Relaxed surfaces of Ag3Au2Sn (Fddd)

Miller indices refer to the conventional cell with roughly a = 5.9 Å, b = 8.0 Å, c = 17.9 Å. A slab's termination, or an adsorbate's site, needn't be the most stable one. Unless it was free, the lattice is the bulk crystal's, which may come from another functional.

A (110) slab (30 Ag, 20 Au and 10 Sn atoms), relaxed in PBEsol:
60
Lattice="4.9664 0 0 0 17.9331 0 0 0 23.9348" pbc="T T F"
Sn 3.72 6.676 7.044
Sn 1.237 11.258 7.044
Ag 1.257 2.203 7.201
Ag 3.77 3.69 7.156
Ag 1.247 8.203 7.192
Ag 3.73 9.73 7.192
Ag 1.286 14.243 7.156
Ag 3.74 15.73 7.201
Au 3.758 0.736 7.254
Au 1.269 5.219 7.271
Au 3.752 12.714 7.271
Au 1.275 17.197 7.254
Ag 3.081 5.268 9.549
Au 3.054 8.194 9.527
Au 0.571 9.739 9.527
Ag 0.598 12.665 9.549
Ag 0.571 0.75 9.636
Sn 3.043 2.277 9.577
Au 0.572 3.752 9.611
Ag 0.556 6.767 9.604
Ag 3.039 11.167 9.604
Au 3.055 14.181 9.611
Sn 0.56 15.656 9.577
Ag 3.054 17.183 9.636
Au 2.333 0.763 11.967
Ag 4.816 2.26 11.967
Ag 2.333 3.781 11.967
Au 4.816 5.243 11.967
Sn 2.333 6.73 11.967
Ag 4.816 8.266 11.967
Ag 2.333 9.667 11.967
Sn 4.816 11.203 11.967
Au 2.333 12.69 11.967
Ag 4.816 14.152 11.967
Ag 2.333 15.673 11.967
Au 4.816 17.17 11.967
Ag 4.095 0.75 14.299
Au 4.094 3.752 14.323
Ag 4.11 6.767 14.331
Ag 1.627 11.167 14.331
Au 1.611 14.181 14.323
Ag 1.612 17.183 14.299
Sn 1.623 2.277 14.358
Ag 1.585 5.268 14.386
Au 1.612 8.194 14.408
Au 4.095 9.739 14.408
Ag 4.069 12.665 14.386
Sn 4.106 15.656 14.358
Au 0.908 0.736 16.681
Ag 3.409 2.203 16.734
Au 3.398 5.219 16.664
Ag 3.42 8.203 16.743
Ag 0.936 9.73 16.743
Au 0.914 12.714 16.664
Ag 0.926 15.73 16.734
Au 3.391 17.197 16.681
Ag 0.897 3.69 16.779
Ag 3.38 14.243 16.779
Sn 0.946 6.676 16.891
Sn 3.429 11.258 16.891

A (013) slab (30 Ag, 20 Au and 10 Sn atoms), relaxed in PBEsol:
60
Lattice="5.9587 0 0 0 14.9162 0 0 0 23.973" pbc="T T F"
Sn 0.718 4.927 7.07
Sn 5.241 12.385 7.07
Ag 2.204 2.431 7.176
Ag 2.271 7.437 7.167
Ag 3.754 9.889 7.176
Ag 3.688 14.895 7.167
Au 5.231 2.441 7.26
Ag 3.721 4.937 7.271
Au 5.235 7.433 7.285
Au 0.728 9.9 7.26
Ag 2.238 12.395 7.271
Au 0.723 14.891 7.285
Sn 3.697 1.736 9.561
Au 2.191 4.215 9.594
Ag 5.247 4.232 9.609
Ag 0.785 6.687 9.589
Au 3.723 6.677 9.614
Sn 2.261 9.194 9.561
Ag 0.712 11.69 9.609
Au 3.768 11.673 9.594
Au 2.236 14.135 9.614
Ag 5.173 14.145 9.589
Ag 0.762 1.723 9.655
Ag 5.197 9.181 9.655
Au 5.197 0.98 11.946
Au 0.762 8.439 11.946
Ag 2.244 0.959 12.019
Au 0.762 3.449 12.027
Ag 3.715 3.47 11.954
Ag 2.248 5.944 11.986
Sn 5.234 5.944 11.986
Ag 3.715 8.417 12.019
Ag 2.244 10.929 11.954
Au 5.197 10.907 12.027
Sn 0.725 13.402 11.986
Ag 3.711 13.402 11.986
Ag 5.197 2.706 14.318
Ag 0.762 10.164 14.318
Ag 0.712 0.197 14.364
Au 3.768 0.214 14.379
Sn 2.261 2.693 14.412
Ag 0.785 5.2 14.384
Au 3.723 5.21 14.359
Au 2.191 7.673 14.379
Ag 5.247 7.655 14.364
Sn 3.697 10.151 14.412
Au 2.236 12.668 14.359
Ag 5.173 12.659 14.384
Au 0.728 1.988 16.713
Au 5.235 4.454 16.688
Ag 3.721 6.95 16.702
Au 5.231 9.446 16.713
Au 0.723 11.912 16.688
Ag 2.238 14.409 16.702
Ag 3.754 1.998 16.797
Ag 2.271 4.451 16.806
Ag 2.204 9.456 16.797
Ag 3.688 11.909 16.806
Sn 0.718 6.961 16.903
Sn 5.241 14.419 16.903

A (111) slab (18 Ag, 12 Au and 6 Sn atoms), relaxed in PBEsol:
36
Lattice="4.9664 0 0 -1.7873 9.278 0 0 0 27.8358" pbc="T T F"
Ag 2.964 0.201 7.45
Sn 0.517 1.646 7.486
Au 3.062 3.009 8.089
Ag 0.606 4.443 8.324
Ag 3.072 5.883 8.674
Au 0.628 7.257 9.048
Au 3.159 8.724 9.28
Ag 2.378 0.902 10.013
Ag -0.067 2.329 10.267
Au 2.371 3.832 10.707
Sn -0.127 5.278 10.993
Ag 2.367 6.764 11.377
Ag -0.149 8.134 11.797
Sn 4.145 0.314 12.198
Au 1.652 1.769 12.617
Ag 4.127 3.229 12.936
Ag 1.631 4.695 13.329
Au -0.85 6.115 13.729
Au 1.641 7.542 14.107
Ag -0.839 8.961 14.507
Ag 3.418 1.15 14.899
Au 0.927 2.609 15.219
Sn 3.4 4.064 15.638
Ag 0.94 5.523 16.039
Ag 3.391 6.893 16.459
Sn 0.918 8.378 16.843
Au 0.208 0.547 17.129
Ag 2.646 2.049 17.569
Ag 0.201 3.476 17.823
Au 2.598 4.932 18.555
Au 0.163 6.4 18.788
Ag 2.685 7.773 19.162
Ag 0.185 9.214 19.512
Au 4.483 1.369 19.747
Sn 2.061 2.733 20.35
Ag -0.386 4.178 20.386

A (012) slab (48 Ag, 32 Au and 16 Sn atoms), relaxed in PBEsol:
96
Lattice="5.9587 0 0 0 23.9627 0 0 0 26.2946" pbc="T T F"
Sn 3.73 6.877 7.241
Ag 0.752 6.972 7.433
Ag 5.227 4.532 7.702
Au 2.259 4.58 7.816
Ag 2.104 16.59 7.87
Au 5.231 16.467 7.97
Ag 0.731 2.204 8.219
Au 0.736 14.131 8.235
Ag 3.63 14.178 8.15
Au 3.713 2.231 8.3
Sn 5.206 11.77 8.476
Sn 2.273 23.761 8.543
Ag 2.238 11.783 8.672
Ag 5.224 23.809 8.744
Ag 3.701 9.351 8.929
Au 0.707 9.407 9.067
Ag 0.788 21.385 9.075
Au 3.728 21.393 9.186
Ag 5.273 18.98 9.389
Au 2.243 19.018 9.614
Au 5.157 7.03 9.743
Ag 2.248 7.015 9.759
Sn 0.728 4.54 10.23
Sn 3.684 16.617 10.205
Ag 3.762 4.567 10.264
Ag 0.776 16.613 10.325
Ag 5.161 14.099 10.64
Ag 2.23 2.106 10.726
Au 5.225 2.086 10.735
Au 2.24 14.089 10.673
Au 3.771 11.625 11.075
Ag 0.707 11.663 11.081
Au 0.81 23.635 11.138
Ag 3.703 23.637 11.163
Sn 5.272 21.167 11.542
Sn 2.259 9.237 11.575
Ag 5.204 9.218 11.628
Ag 2.238 21.189 11.671
Ag 3.756 18.786 12.128
Au 3.733 6.742 12.228
Ag 0.735 6.77 12.182
Au 0.762 18.767 12.174
Au 5.194 16.31 12.642
Au 2.224 4.313 12.687
Ag 2.265 16.338 12.739
Ag 5.209 4.294 12.751
Ag 3.722 13.835 13.119
Sn 0.74 13.871 13.085
Sn 3.719 1.83 13.21
Ag 0.742 1.867 13.176
Ag 2.23 11.408 13.543
Au 5.204 11.389 13.608
Ag 5.244 23.327 13.555
Au 2.214 23.355 13.652
Ag 3.714 8.932 14.113
Au 0.753 8.96 14.067
Au 3.741 20.898 14.12
Ag 0.776 20.878 14.166
Ag 5.217 18.475 14.624
Ag 2.224 6.484 14.667
Sn 5.238 6.465 14.719
Sn 2.292 18.498 14.752
Ag 0.724 16.027 15.132
Ag 3.687 4.039 15.214
Au 0.792 4.076 15.219
Au 3.789 16.029 15.157
Au 5.22 1.612 15.622
Au 2.245 13.615 15.559
Ag 5.209 13.596 15.569
Ag 2.182 1.603 15.654
Ag 0.783 11.135 16.03
Ag 3.756 23.052 15.969
Sn 3.707 11.162 16.065
Sn 0.705 23.047 16.09
Ag 5.228 8.687 16.535
Au 2.177 8.672 16.552
Au 5.223 20.646 16.681
Ag 2.294 20.684 16.906
Au 0.749 18.271 17.108
Au 3.686 6.294 17.228
Ag 3.767 18.279 17.22
Ag 0.721 6.351 17.365
Ag 5.217 3.918 17.622
Ag 2.244 15.855 17.55
Sn 2.227 3.931 17.819
Sn 5.253 15.904 17.752
Au 0.734 13.47 17.994
Ag 0.65 1.523 18.145
Au 3.716 1.571 18.059
Ag 3.71 13.498 18.075
Au 2.251 23.197 18.325
Ag 5.083 23.075 18.425
Au 5.238 11.122 18.478
Ag 2.248 11.169 18.593
Ag 3.732 8.73 18.861
Sn 0.751 8.824 19.054
